Relaxed structures from a DFT study of O at the (11-24)[1-100] symmetric tilt grain boundary in hcp Ru

They can include metastable forms and reference structures, such as a clean host or a free molecule. Learned potentials proposed many of the starting structures, and made any amorphous part.

A slab (1 O and 119 Ru atoms, net moment 5.7 μB), relaxed in r2SCAN with the first 20 atoms held:
120
Lattice="4.6836 -6.8859 0 4.6836 6.8859 0 0 0 37.31" pbc="T T F"
Ru 4.282 -0.715 16.455
Ru 2.748 2.728 16.455
Ru 7.431 2.728 16.455
Ru 4.282 6.171 16.455
Ru 5.079 -5.176 17.073
Ru 1.951 -1.733 17.073
Ru 6.635 -1.733 17.073
Ru 5.079 1.71 17.073
Ru 4.288 -2.728 18.237
Ru 2.741 0.715 18.237
Ru 7.425 0.715 18.237
Ru 4.289 4.158 18.237
Ru 5.077 -5.18 19.399
Ru 1.953 -1.737 19.399
Ru 6.638 -1.737 19.399
Ru 5.076 1.706 19.399
Ru 4.279 -0.718 20.015
Ru 2.751 2.725 20.015
Ru 7.434 2.725 20.015
Ru 4.279 6.168 20.015
Ru 4.287 -1.722 6.493
Ru 2.743 1.72 6.493
Ru 7.427 1.72 6.493
Ru 4.287 5.164 6.493
Ru 5.06 -6.205 7.265
Ru 1.97 -2.763 7.265
Ru 6.654 -2.763 7.265
Ru 5.059 0.68 7.265
Ru 4.314 -3.807 7.982
Ru 2.715 -0.365 7.981
Ru 7.399 -0.365 7.981
Ru 4.314 3.079 7.982
Ru 5.087 -1.439 8.863
Ru 1.944 2.005 8.863
Ru 6.628 2.005 8.863
Ru 5.087 5.447 8.863
Ru 4.294 -5.95 9.701
Ru 2.736 -2.507 9.7
Ru 7.42 -2.507 9.7
Ru 4.294 0.936 9.701
Ru 5.073 -3.573 10.541
Ru 1.957 -0.13 10.541
Ru 6.641 -0.13 10.541
Ru 5.073 3.313 10.541
Ru 4.295 -1.191 11.364
Ru 2.735 2.251 11.364
Ru 7.418 2.251 11.364
Ru 4.295 5.695 11.364
Ru 5.087 -5.691 12.214
Ru 1.944 -2.248 12.214
Ru 6.628 -2.248 12.215
Ru 5.086 1.194 12.214
Ru 4.302 -3.311 13.053
Ru 2.729 0.132 13.053
Ru 7.412 0.132 13.053
Ru 4.302 3.574 13.053
Ru 5.075 -0.923 13.898
Ru 1.955 2.521 13.898
Ru 6.639 2.52 13.898
Ru 5.075 5.963 13.898
Ru 4.259 -5.429 14.676
Ru 2.771 -1.986 14.676
Ru 7.455 -1.987 14.677
Ru 4.259 1.457 14.676
Ru 5.048 -3.056 15.612
Ru 1.982 0.386 15.612
Ru 6.666 0.387 15.612
Ru 5.048 3.83 15.612
Ru 5.048 -3.055 20.857
Ru 1.984 0.386 20.859
Ru 6.666 0.388 20.856
Ru 5.046 3.833 20.855
Ru 4.259 -5.435 21.797
Ru 2.773 -1.99 21.793
Ru 7.456 -1.992 21.796
Ru 4.262 1.453 21.798
Ru 5.076 -0.931 22.578
Ru 1.956 2.514 22.58
Ru 6.638 2.516 22.573
Ru 5.075 5.958 22.572
Ru 4.304 -3.316 23.423
Ru 2.729 0.129 23.427
Ru 7.409 0.128 23.425
Ru 4.304 3.569 23.428
Ru 5.084 -5.68 24.247
Ru 1.949 -2.244 24.243
Ru 6.63 -2.238 24.249
Ru 5.086 1.198 24.253
Ru 4.299 -1.194 25.112
Ru 2.735 2.249 25.12
Ru 7.421 2.244 25.107
Ru 4.291 5.695 25.106
Ru 5.072 -3.585 25.948
Ru 1.953 -0.127 25.922
Ru 6.64 -0.126 25.942
Ru 5.078 3.308 25.93
Ru 4.294 -5.959 26.772
Ru 2.732 -2.501 26.76
Ru 7.418 -2.509 26.782
Ru 4.307 0.923 26.773
Ru 5.092 -1.438 27.607
Ru 1.944 2.017 27.631
Ru 6.648 1.995 27.603
Ru 5.084 5.446 27.585
Ru 2.742 -0.39 28.423
Ru 4.288 -3.803 28.468
Ru 7.407 -0.385 28.511
Ru 4.295 3.057 28.455
Ru 5.02 -6.175 29.307
Ru 1.938 -2.75 29.265
Ru 6.657 -2.747 29.304
Ru 5.098 0.689 29.252
Ru 7.379 1.788 30.029
Ru 4.397 5.197 30
Ru 2.729 1.747 30.052
Ru 4.246 -1.767 30.159
Ru 5.14 -4.158 30.815
Ru 2.073 -0.66 30.841
Ru 5.099 2.745 30.802
O 3.443 -1.384 31.889

A slab (1 O and 120 Ru atoms, net moment 4.3 μB), relaxed in r2SCAN with the first 20 atoms held:
121
Lattice="4.6836 -6.8859 0 4.6836 6.8859 0 0 0 37.31" pbc="T T F"
Ru 4.282 -0.715 16.455
Ru 2.748 2.728 16.455
Ru 7.431 2.728 16.455
Ru 4.282 6.171 16.455
Ru 5.079 -5.176 17.073
Ru 1.951 -1.733 17.073
Ru 6.635 -1.733 17.073
Ru 5.079 1.71 17.073
Ru 4.288 -2.728 18.237
Ru 2.741 0.715 18.237
Ru 7.425 0.715 18.237
Ru 4.289 4.158 18.237
Ru 5.077 -5.18 19.399
Ru 1.953 -1.737 19.399
Ru 6.638 -1.737 19.399
Ru 5.076 1.706 19.399
Ru 4.279 -0.718 20.015
Ru 2.751 2.725 20.015
Ru 7.434 2.725 20.015
Ru 4.279 6.168 20.015
Ru 4.288 -1.722 6.492
Ru 2.744 1.72 6.493
Ru 7.428 1.72 6.493
Ru 4.288 5.164 6.492
Ru 5.06 -6.205 7.265
Ru 1.971 -2.763 7.265
Ru 6.654 -2.763 7.265
Ru 5.06 0.681 7.265
Ru 4.314 -3.807 7.982
Ru 2.716 -0.365 7.981
Ru 7.399 -0.365 7.981
Ru 4.314 3.079 7.982
Ru 5.087 -1.439 8.863
Ru 1.944 2.005 8.863
Ru 6.628 2.005 8.863
Ru 5.087 5.447 8.863
Ru 4.294 -5.95 9.701
Ru 2.737 -2.507 9.7
Ru 7.42 -2.507 9.7
Ru 4.294 0.936 9.701
Ru 5.073 -3.573 10.541
Ru 1.958 -0.13 10.541
Ru 6.641 -0.13 10.541
Ru 5.073 3.313 10.541
Ru 4.296 -1.191 11.364
Ru 2.735 2.251 11.364
Ru 7.419 2.251 11.364
Ru 4.296 5.695 11.363
Ru 5.087 -5.691 12.214
Ru 1.944 -2.248 12.214
Ru 6.628 -2.248 12.214
Ru 5.087 1.195 12.214
Ru 4.302 -3.311 13.052
Ru 2.729 0.132 13.053
Ru 7.412 0.132 13.052
Ru 4.302 3.574 13.052
Ru 5.075 -0.923 13.898
Ru 1.956 2.521 13.898
Ru 6.639 2.52 13.898
Ru 5.075 5.963 13.898
Ru 4.259 -5.429 14.676
Ru 2.771 -1.986 14.676
Ru 7.455 -1.987 14.676
Ru 4.26 1.456 14.676
Ru 5.048 -3.056 15.612
Ru 1.982 0.387 15.612
Ru 6.666 0.387 15.612
Ru 5.048 3.83 15.612
Ru 5.047 -3.055 20.856
Ru 1.984 0.389 20.857
Ru 6.667 0.388 20.857
Ru 5.046 3.832 20.856
Ru 4.261 -5.439 21.798
Ru 2.772 -1.992 21.794
Ru 7.455 -1.992 21.796
Ru 4.259 1.453 21.793
Ru 5.075 -0.935 22.579
Ru 1.955 2.513 22.577
Ru 6.639 2.512 22.576
Ru 5.076 5.953 22.577
Ru 4.304 -3.32 23.428
Ru 2.728 0.123 23.43
Ru 7.41 0.126 23.426
Ru 4.303 3.567 23.43
Ru 5.08 -5.68 24.249
Ru 1.945 -2.243 24.245
Ru 6.631 -2.242 24.245
Ru 5.086 1.2 24.248
Ru 4.296 -1.191 25.102
Ru 2.734 2.246 25.114
Ru 7.423 2.255 25.097
Ru 4.295 5.692 25.107
Ru 5.079 -3.577 25.934
Ru 1.953 -0.132 25.931
Ru 6.642 -0.13 25.942
Ru 5.084 3.302 25.936
Ru 4.299 -5.953 26.811
Ru 2.727 -2.513 26.761
Ru 7.412 -2.502 26.752
Ru 4.298 0.928 26.772
Ru 5.088 -1.44 27.6
Ru 1.938 1.993 27.617
Ru 6.646 1.991 27.618
Ru 5.078 5.462 27.603
Ru 4.27 -3.815 28.424
Ru 2.715 -0.376 28.439
Ru 4.297 3.065 28.439
Ru 7.414 -0.413 28.477
Ru 1.946 -2.76 29.276
Ru 6.712 -2.767 29.295
Ru 5.066 0.695 29.318
Ru 5.091 -6.215 29.366
Ru 4.321 5.124 30.032
Ru 4.278 -1.65 30.076
Ru 2.774 1.722 30.051
Ru 7.327 1.761 30.132
Ru 5.084 -3.923 30.821
Ru 6.526 -0.755 30.831
Ru 2.039 -0.729 30.837
Ru 5.058 2.776 30.82
O 4.241 -5.675 31.168

A slab (1 O and 120 Ru atoms, net moment 7.6 μB), relaxed in r2SCAN with the first 20 atoms held:
121
Lattice="4.6836 -6.8859 0 4.6836 6.8859 0 0 0 37.31" pbc="T T F"
Ru 4.282 -0.715 16.455
Ru 2.748 2.728 16.455
Ru 7.431 2.728 16.455
Ru 4.282 6.171 16.455
Ru 5.079 -5.176 17.073
Ru 1.951 -1.733 17.073
Ru 6.635 -1.733 17.073
Ru 5.079 1.71 17.073
Ru 4.288 -2.728 18.237
Ru 2.741 0.715 18.237
Ru 7.425 0.715 18.237
Ru 4.289 4.158 18.237
Ru 5.077 -5.18 19.399
Ru 1.953 -1.737 19.399
Ru 6.638 -1.737 19.399
Ru 5.076 1.706 19.399
Ru 4.279 -0.718 20.015
Ru 2.751 2.725 20.015
Ru 7.434 2.725 20.015
Ru 4.279 6.168 20.015
Ru 4.287 -1.722 6.492
Ru 2.743 1.72 6.493
Ru 7.427 1.72 6.493
Ru 4.287 5.164 6.493
Ru 5.059 -6.205 7.265
Ru 1.97 -2.763 7.265
Ru 6.654 -2.763 7.265
Ru 5.059 0.68 7.265
Ru 4.314 -3.807 7.982
Ru 2.715 -0.365 7.981
Ru 7.399 -0.365 7.981
Ru 4.314 3.079 7.982
Ru 5.087 -1.439 8.863
Ru 1.944 2.005 8.863
Ru 6.628 2.005 8.863
Ru 5.087 5.447 8.863
Ru 4.294 -5.95 9.701
Ru 2.736 -2.508 9.7
Ru 7.42 -2.507 9.7
Ru 4.294 0.936 9.701
Ru 5.073 -3.573 10.541
Ru 1.957 -0.13 10.541
Ru 6.641 -0.13 10.541
Ru 5.073 3.312 10.541
Ru 4.295 -1.191 11.364
Ru 2.735 2.251 11.364
Ru 7.418 2.251 11.364
Ru 4.295 5.694 11.364
Ru 5.086 -5.691 12.214
Ru 1.944 -2.248 12.214
Ru 6.628 -2.248 12.214
Ru 5.086 1.195 12.214
Ru 4.302 -3.312 13.053
Ru 2.728 0.132 13.053
Ru 7.412 0.131 13.053
Ru 4.301 3.574 13.053
Ru 5.075 -0.923 13.898
Ru 1.955 2.52 13.898
Ru 6.639 2.52 13.898
Ru 5.075 5.963 13.898
Ru 4.259 -5.429 14.676
Ru 2.771 -1.986 14.676
Ru 7.454 -1.987 14.676
Ru 4.259 1.457 14.676
Ru 5.048 -3.056 15.612
Ru 1.982 0.387 15.612
Ru 6.666 0.386 15.612
Ru 5.048 3.83 15.612
Ru 5.047 -3.055 20.855
Ru 1.984 0.389 20.854
Ru 6.668 0.39 20.853
Ru 5.047 3.832 20.856
Ru 4.26 -5.436 21.796
Ru 2.772 -1.993 21.797
Ru 7.456 -1.993 21.795
Ru 4.26 1.449 21.795
Ru 5.077 -0.93 22.575
Ru 1.956 2.511 22.576
Ru 6.641 2.512 22.576
Ru 5.076 5.955 22.578
Ru 4.305 -3.317 23.424
Ru 2.726 0.126 23.427
Ru 7.413 0.124 23.429
Ru 4.304 3.567 23.428
Ru 5.084 -5.685 24.246
Ru 1.948 -2.238 24.246
Ru 6.631 -2.237 24.243
Ru 5.084 1.203 24.24
Ru 4.295 -1.202 25.109
Ru 7.423 2.249 25.11
Ru 2.737 2.251 25.104
Ru 4.295 5.686 25.118
Ru 5.08 -3.579 25.936
Ru 1.957 -0.135 25.948
Ru 6.642 -0.133 25.939
Ru 5.078 3.307 25.93
Ru 4.302 -5.961 26.777
Ru 2.73 -2.507 26.775
Ru 7.411 -2.516 26.775
Ru 4.294 0.931 26.759
Ru 5.074 -1.439 27.596
Ru 1.949 2.008 27.601
Ru 6.639 2.012 27.594
Ru 5.091 5.433 27.611
Ru 4.282 3.033 28.442
Ru 4.283 -3.844 28.45
Ru 7.417 -0.387 28.472
Ru 2.74 -0.344 28.479
Ru 5.068 -6.191 29.322
Ru 6.634 -2.753 29.307
Ru 1.996 -2.738 29.33
Ru 5.094 0.675 29.255
Ru 4.318 -1.693 30.03
Ru 4.319 5.171 30.018
Ru 7.377 1.764 30.067
Ru 2.716 1.753 30.233
Ru 5.019 -4.1 30.825
Ru 1.918 -0.693 30.838
Ru 6.618 -0.669 30.828
Ru 5.012 2.716 30.833
O 3.637 2.169 31.938

A slab (1 O and 119 Ru atoms, net moment 5.3 μB), relaxed in r2SCAN with the first 20 atoms held:
120
Lattice="4.6836 -6.8859 0 4.6836 6.8859 0 0 0 37.31" pbc="T T F"
Ru 4.282 -0.715 16.455
Ru 2.748 2.728 16.455
Ru 7.431 2.728 16.455
Ru 4.282 6.171 16.455
Ru 5.079 -5.176 17.073
Ru 1.951 -1.733 17.073
Ru 6.635 -1.733 17.073
Ru 5.079 1.71 17.073
Ru 4.288 -2.728 18.237
Ru 2.741 0.715 18.237
Ru 7.425 0.715 18.237
Ru 4.289 4.158 18.237
Ru 5.077 -5.18 19.399
Ru 1.953 -1.737 19.399
Ru 6.638 -1.737 19.399
Ru 5.076 1.706 19.399
Ru 4.279 -0.718 20.015
Ru 2.751 2.725 20.015
Ru 7.434 2.725 20.015
Ru 4.279 6.168 20.015
Ru 4.287 -1.722 6.493
Ru 2.743 1.72 6.493
Ru 7.427 1.72 6.493
Ru 4.287 5.164 6.493
Ru 5.059 -6.206 7.265
Ru 1.97 -2.763 7.265
Ru 6.654 -2.763 7.265
Ru 5.059 0.68 7.265
Ru 4.314 -3.807 7.982
Ru 2.715 -0.365 7.981
Ru 7.399 -0.365 7.981
Ru 4.314 3.079 7.982
Ru 5.087 -1.439 8.863
Ru 1.944 2.005 8.863
Ru 6.628 2.004 8.863
Ru 5.087 5.447 8.863
Ru 4.294 -5.95 9.701
Ru 2.736 -2.508 9.7
Ru 7.42 -2.508 9.7
Ru 4.294 0.935 9.701
Ru 5.073 -3.574 10.541
Ru 1.957 -0.13 10.541
Ru 6.641 -0.13 10.541
Ru 5.073 3.312 10.541
Ru 4.295 -1.192 11.364
Ru 2.735 2.251 11.364
Ru 7.418 2.251 11.364
Ru 4.295 5.694 11.364
Ru 5.086 -5.692 12.214
Ru 1.944 -2.248 12.214
Ru 6.628 -2.248 12.214
Ru 5.086 1.194 12.214
Ru 4.302 -3.312 13.053
Ru 2.728 0.131 13.053
Ru 7.412 0.132 13.053
Ru 4.302 3.574 13.053
Ru 5.075 -0.923 13.898
Ru 1.955 2.52 13.898
Ru 6.639 2.52 13.898
Ru 5.075 5.963 13.898
Ru 4.259 -5.43 14.676
Ru 2.771 -1.987 14.676
Ru 7.454 -1.987 14.676
Ru 4.259 1.457 14.676
Ru 5.048 -3.057 15.612
Ru 1.982 0.387 15.612
Ru 6.666 0.386 15.612
Ru 5.048 3.83 15.612
Ru 5.046 -3.055 20.855
Ru 1.985 0.39 20.851
Ru 6.668 0.388 20.855
Ru 5.045 3.831 20.854
Ru 4.259 -5.44 21.797
Ru 2.772 -1.996 21.796
Ru 7.455 -1.996 21.797
Ru 4.258 1.448 21.794
Ru 5.075 -0.931 22.576
Ru 1.956 2.51 22.578
Ru 6.64 2.509 22.576
Ru 5.074 5.951 22.575
Ru 4.302 -3.322 23.425
Ru 2.729 0.121 23.431
Ru 7.408 0.124 23.431
Ru 4.302 3.563 23.425
Ru 5.08 -5.684 24.244
Ru 1.945 -2.239 24.236
Ru 6.632 -2.239 24.248
Ru 5.085 1.2 24.239
Ru 4.298 -1.2 25.116
Ru 2.74 2.242 25.111
Ru 7.418 2.245 25.105
Ru 4.291 5.686 25.104
Ru 5.077 -3.579 25.916
Ru 1.953 -0.132 25.932
Ru 5.074 3.305 25.926
Ru 6.638 -0.135 25.97
Ru 4.279 -5.974 26.774
Ru 2.728 -2.507 26.762
Ru 7.42 -2.5 26.792
Ru 4.308 0.918 26.783
Ru 5.077 -1.465 27.617
Ru 1.957 2.029 27.606
Ru 6.629 2.016 27.584
Ru 5.067 5.449 27.584
Ru 4.285 -3.858 28.412
Ru 2.738 -0.38 28.447
Ru 4.288 3.027 28.447
Ru 7.408 -0.401 28.541
Ru 5.096 -6.206 29.277
Ru 6.657 -2.801 29.293
Ru 1.962 -2.74 29.313
Ru 4.995 0.667 29.313
Ru 4.23 -1.808 30.047
Ru 4.392 5.147 29.994
Ru 2.723 1.726 30.068
Ru 7.461 1.869 30.127
O 6.587 0.118 30.363
Ru 5.031 -4.124 30.788
Ru 1.981 -0.657 30.824
Ru 5.059 2.813 30.825

A slab (1 O and 120 Ru atoms, net moment 6.6 μB), relaxed in r2SCAN with the first 20 atoms held:
121
Lattice="4.6836 -6.8859 0 4.6836 6.8859 0 0 0 37.31" pbc="T T F"
Ru 4.282 -0.715 16.455
Ru 2.748 2.728 16.455
Ru 7.431 2.728 16.455
Ru 4.282 6.171 16.455
Ru 5.079 -5.176 17.073
Ru 1.951 -1.733 17.073
Ru 6.635 -1.733 17.073
Ru 5.079 1.71 17.073
Ru 4.288 -2.728 18.237
Ru 2.741 0.715 18.237
Ru 7.425 0.715 18.237
Ru 4.289 4.158 18.237
Ru 5.077 -5.18 19.399
Ru 1.953 -1.737 19.399
Ru 6.638 -1.737 19.399
Ru 5.076 1.706 19.399
Ru 4.279 -0.718 20.015
Ru 2.751 2.725 20.015
Ru 7.434 2.725 20.015
Ru 4.279 6.168 20.015
O 7.174 -1.192 6.015
Ru 4.208 -1.762 6.484
Ru 2.697 1.756 6.504
Ru 7.446 1.86 6.48
Ru 4.337 5.073 6.526
Ru 1.982 -2.72 7.239
Ru 6.634 -2.732 7.163
Ru 5.098 -6.189 7.275
Ru 5.017 0.707 7.289
Ru 7.396 -0.34 7.89
Ru 4.384 -3.822 8.011
Ru 2.722 -0.346 7.997
Ru 4.329 3.067 8.007
Ru 5.072 -1.435 8.85
Ru 1.932 1.986 8.896
Ru 6.62 1.997 8.857
Ru 5.092 5.444 8.882
Ru 4.288 -5.955 9.695
Ru 2.74 -2.506 9.706
Ru 7.41 -2.504 9.685
Ru 4.301 0.927 9.713
Ru 5.077 -3.574 10.549
Ru 1.956 -0.13 10.549
Ru 6.646 -0.137 10.518
Ru 5.076 3.312 10.545
Ru 4.298 -1.192 11.366
Ru 2.74 2.261 11.368
Ru 7.413 2.252 11.356
Ru 4.29 5.69 11.369
Ru 5.08 -5.692 12.212
Ru 1.946 -2.247 12.22
Ru 6.631 -2.245 12.213
Ru 5.087 1.197 12.22
Ru 7.41 0.133 13.048
Ru 4.3 -3.311 13.053
Ru 2.728 0.13 13.053
Ru 4.304 3.575 13.051
Ru 5.075 -0.923 13.897
Ru 1.954 2.521 13.897
Ru 6.64 2.519 13.9
Ru 5.075 5.964 13.897
Ru 4.259 -5.431 14.678
Ru 2.77 -1.987 14.678
Ru 7.454 -1.985 14.676
Ru 4.259 1.457 14.678
Ru 5.048 -3.056 15.612
Ru 1.982 0.387 15.613
Ru 6.666 0.387 15.61
Ru 5.049 3.829 15.613
Ru 5.046 -3.054 20.855
Ru 1.984 0.389 20.855
Ru 6.668 0.389 20.855
Ru 5.046 3.832 20.855
Ru 4.259 -5.437 21.796
Ru 2.771 -1.994 21.796
Ru 7.455 -1.994 21.796
Ru 4.259 1.449 21.796
Ru 5.075 -0.932 22.577
Ru 1.956 2.512 22.577
Ru 6.64 2.512 22.577
Ru 5.075 5.954 22.577
Ru 4.304 -3.317 23.427
Ru 2.726 0.127 23.427
Ru 7.41 0.126 23.427
Ru 4.304 3.569 23.427
Ru 5.084 -5.683 24.243
Ru 1.947 -2.24 24.243
Ru 6.63 -2.24 24.243
Ru 5.084 1.203 24.243
Ru 4.295 -1.198 25.111
Ru 2.736 2.245 25.111
Ru 7.42 2.245 25.111
Ru 4.295 5.688 25.111
Ru 5.078 -3.579 25.938
Ru 1.953 -0.136 25.939
Ru 6.636 -0.136 25.939
Ru 5.078 3.307 25.938
Ru 4.3 -5.955 26.77
Ru 2.73 -2.512 26.77
Ru 7.413 -2.512 26.77
Ru 4.3 0.931 26.77
Ru 5.08 -1.442 27.604
Ru 1.95 2.002 27.603
Ru 6.634 2.002 27.603
Ru 5.08 5.444 27.604
Ru 4.288 -3.831 28.452
Ru 2.743 -0.389 28.452
Ru 7.426 -0.389 28.452
Ru 4.288 3.055 28.452
Ru 5.058 -6.191 29.32
Ru 1.971 -2.748 29.32
Ru 6.655 -2.748 29.32
Ru 5.058 0.695 29.321
Ru 4.313 -1.701 30.048
Ru 2.717 1.742 30.048
Ru 7.401 1.742 30.048
Ru 4.313 5.185 30.048
Ru 5.083 -4.108 30.817
Ru 1.948 -0.663 30.818
Ru 6.632 -0.663 30.817
Ru 5.083 2.778 30.817

A slab (1 O and 120 Ru atoms, net moment 5.6 μB), relaxed in r2SCAN with the first 20 atoms held:
121
Lattice="4.6836 -6.8859 0 4.6836 6.8859 0 0 0 37.31" pbc="T T F"
Ru 4.282 -0.715 16.455
Ru 2.748 2.728 16.455
Ru 7.431 2.728 16.455
Ru 4.282 6.171 16.455
Ru 5.079 -5.176 17.073
Ru 1.951 -1.733 17.073
Ru 6.635 -1.733 17.073
Ru 5.079 1.71 17.073
Ru 4.288 -2.728 18.237
Ru 2.741 0.715 18.237
Ru 7.425 0.715 18.237
Ru 4.289 4.158 18.237
Ru 5.077 -5.18 19.399
Ru 1.953 -1.737 19.399
Ru 6.638 -1.737 19.399
Ru 5.076 1.706 19.399
Ru 4.279 -0.718 20.015
Ru 2.751 2.725 20.015
Ru 7.434 2.725 20.015
Ru 4.279 6.168 20.015
O 8.68 0.255 5.586
Ru 4.276 -1.685 6.493
Ru 7.446 1.593 6.46
Ru 2.777 1.715 6.485
Ru 4.23 5.293 6.469
Ru 5.116 -6.195 7.228
Ru 1.948 -2.78 7.25
Ru 5.078 0.704 7.248
Ru 6.662 -2.754 7.278
Ru 4.289 -3.786 7.979
Ru 2.716 -0.366 8
Ru 4.316 3.083 7.956
Ru 7.365 -0.376 8.075
Ru 5.092 -1.441 8.864
Ru 1.955 2.004 8.855
Ru 6.626 2.01 8.857
Ru 5.091 5.434 8.851
Ru 4.31 -5.938 9.711
Ru 2.724 -2.505 9.683
Ru 7.428 -2.512 9.706
Ru 4.289 0.935 9.705
Ru 5.073 -3.574 10.528
Ru 1.955 -0.129 10.546
Ru 5.075 3.312 10.525
Ru 6.64 -0.135 10.554
Ru 4.294 -1.186 11.36
Ru 2.733 2.249 11.37
Ru 7.418 2.259 11.369
Ru 4.3 5.696 11.359
Ru 5.085 -5.69 12.214
Ru 6.628 -2.251 12.212
Ru 1.945 -2.249 12.211
Ru 5.088 1.195 12.216
Ru 4.301 -3.311 13.053
Ru 2.727 0.133 13.052
Ru 7.412 0.133 13.056
Ru 4.301 3.576 13.051
Ru 5.075 -0.924 13.896
Ru 1.955 2.521 13.898
Ru 6.638 2.522 13.896
Ru 5.076 5.963 13.895
Ru 4.26 -5.428 14.677
Ru 2.771 -1.984 14.677
Ru 7.455 -1.984 14.677
Ru 4.259 1.459 14.679
Ru 5.048 -3.056 15.61
Ru 1.981 0.386 15.61
Ru 6.666 0.386 15.611
Ru 5.047 3.83 15.61
Ru 5.046 -3.054 20.855
Ru 1.984 0.389 20.855
Ru 6.667 0.389 20.855
Ru 5.046 3.832 20.855
Ru 4.259 -5.437 21.796
Ru 2.771 -1.994 21.796
Ru 7.455 -1.994 21.796
Ru 4.259 1.449 21.796
Ru 5.075 -0.932 22.577
Ru 1.956 2.512 22.577
Ru 6.639 2.512 22.578
Ru 5.075 5.954 22.577
Ru 4.304 -3.316 23.427
Ru 2.726 0.127 23.427
Ru 7.41 0.127 23.427
Ru 4.304 3.569 23.427
Ru 5.084 -5.683 24.243
Ru 1.946 -2.24 24.243
Ru 6.63 -2.24 24.243
Ru 5.083 1.203 24.243
Ru 4.294 -1.198 25.111
Ru 2.736 2.245 25.111
Ru 7.42 2.245 25.111
Ru 4.294 5.688 25.111
Ru 5.077 -3.579 25.938
Ru 1.952 -0.136 25.939
Ru 6.636 -0.136 25.939
Ru 5.077 3.307 25.938
Ru 4.3 -5.955 26.77
Ru 2.729 -2.512 26.77
Ru 7.413 -2.512 26.77
Ru 4.3 0.931 26.77
Ru 5.08 -1.442 27.604
Ru 1.95 2.002 27.603
Ru 6.633 2.002 27.603
Ru 5.08 5.444 27.604
Ru 4.287 -3.831 28.452
Ru 2.743 -0.389 28.452
Ru 7.426 -0.389 28.452
Ru 4.287 3.055 28.452
Ru 5.058 -6.191 29.32
Ru 1.971 -2.748 29.32
Ru 6.654 -2.748 29.32
Ru 5.058 0.695 29.321
Ru 4.312 -1.701 30.048
Ru 2.717 1.742 30.048
Ru 7.4 1.742 30.048
Ru 4.313 5.185 30.048
Ru 5.083 -4.108 30.817
Ru 1.948 -0.663 30.817
Ru 6.632 -0.663 30.817
Ru 5.083 2.778 30.817

A slab (1 O and 120 Ru atoms, net moment 5 μB), relaxed in r2SCAN with the first 20 atoms held:
121
Lattice="4.6836 -6.8859 0 4.6836 6.8859 0 0 0 37.31" pbc="T T F"
Ru 4.282 -0.715 16.455
Ru 2.748 2.728 16.455
Ru 7.431 2.728 16.455
Ru 4.282 6.171 16.455
Ru 5.079 -5.176 17.073
Ru 1.951 -1.733 17.073
Ru 6.635 -1.733 17.073
Ru 5.079 1.71 17.073
Ru 4.288 -2.728 18.237
Ru 2.741 0.715 18.237
Ru 7.425 0.715 18.237
Ru 4.289 4.158 18.237
Ru 5.077 -5.18 19.399
Ru 1.953 -1.737 19.399
Ru 6.638 -1.737 19.399
Ru 5.076 1.706 19.399
Ru 4.279 -0.718 20.015
Ru 2.751 2.725 20.015
Ru 7.434 2.725 20.015
Ru 4.279 6.168 20.015
Ru 4.287 -1.722 6.492
Ru 2.744 1.72 6.493
Ru 7.427 1.72 6.492
Ru 4.287 5.164 6.492
Ru 5.06 -6.205 7.265
Ru 1.97 -2.763 7.265
Ru 6.654 -2.763 7.265
Ru 5.059 0.68 7.265
Ru 4.314 -3.807 7.982
Ru 2.715 -0.365 7.981
Ru 7.399 -0.365 7.981
Ru 4.314 3.079 7.982
Ru 5.087 -1.439 8.863
Ru 1.944 2.005 8.863
Ru 6.628 2.005 8.863
Ru 5.087 5.447 8.863
Ru 4.294 -5.95 9.701
Ru 2.736 -2.507 9.7
Ru 7.42 -2.507 9.7
Ru 4.294 0.936 9.701
Ru 5.073 -3.574 10.541
Ru 1.957 -0.13 10.541
Ru 6.641 -0.13 10.541
Ru 5.073 3.312 10.541
Ru 4.295 -1.191 11.364
Ru 2.735 2.251 11.364
Ru 7.418 2.251 11.364
Ru 4.295 5.694 11.364
Ru 5.087 -5.691 12.214
Ru 1.944 -2.248 12.214
Ru 6.628 -2.248 12.214
Ru 5.087 1.194 12.214
Ru 4.302 -3.312 13.052
Ru 2.728 0.132 13.053
Ru 7.412 0.132 13.053
Ru 4.302 3.574 13.052
Ru 5.075 -0.923 13.898
Ru 1.955 2.52 13.898
Ru 6.639 2.52 13.898
Ru 5.075 5.963 13.898
Ru 4.259 -5.429 14.676
Ru 2.771 -1.987 14.677
Ru 7.455 -1.987 14.676
Ru 4.259 1.456 14.676
Ru 5.048 -3.056 15.612
Ru 1.982 0.387 15.612
Ru 6.665 0.386 15.612
Ru 5.048 3.83 15.612
Ru 5.046 -3.055 20.853
Ru 1.984 0.389 20.855
Ru 6.667 0.388 20.855
Ru 5.046 3.832 20.854
Ru 4.26 -5.437 21.797
Ru 2.772 -1.996 21.795
Ru 7.455 -1.996 21.796
Ru 4.26 1.449 21.797
Ru 5.075 -0.931 22.574
Ru 1.955 2.514 22.576
Ru 6.64 2.512 22.577
Ru 5.074 5.953 22.576
Ru 4.305 -3.318 23.428
Ru 2.726 0.127 23.427
Ru 7.411 0.125 23.425
Ru 4.304 3.568 23.429
Ru 5.084 -5.684 24.244
Ru 1.946 -2.241 24.239
Ru 6.631 -2.24 24.243
Ru 5.084 1.204 24.245
Ru 4.293 -1.198 25.108
Ru 2.735 2.243 25.115
Ru 7.419 2.24 25.113
Ru 4.296 5.689 25.111
Ru 5.079 -3.576 25.941
Ru 1.953 -0.132 25.934
Ru 6.638 -0.14 25.934
Ru 5.072 3.307 25.943
Ru 4.3 -5.956 26.783
Ru 2.731 -2.518 26.755
Ru 7.415 -2.514 26.765
Ru 4.298 0.929 26.787
Ru 5.084 -1.443 27.599
Ru 1.961 2.002 27.622
Ru 6.625 1.995 27.598
Ru 5.062 5.453 27.593
Ru 4.284 -3.834 28.452
Ru 2.745 -0.385 28.456
Ru 7.417 -0.392 28.46
Ru 4.282 3.039 28.466
Ru 2.004 -2.761 29.227
Ru 5.084 -6.174 29.325
Ru 6.656 -2.751 29.296
Ru 5.054 0.696 29.347
Ru 7.395 1.746 30.036
Ru 4.291 -1.68 30.066
Ru 2.735 1.722 30.064
Ru 4.259 5.196 30.087
Ru 5.087 -4.075 30.817
Ru 6.595 -0.668 30.824
Ru 5.148 2.91 30.84
Ru 1.933 -0.794 30.851
O 5.378 4.755 31.728
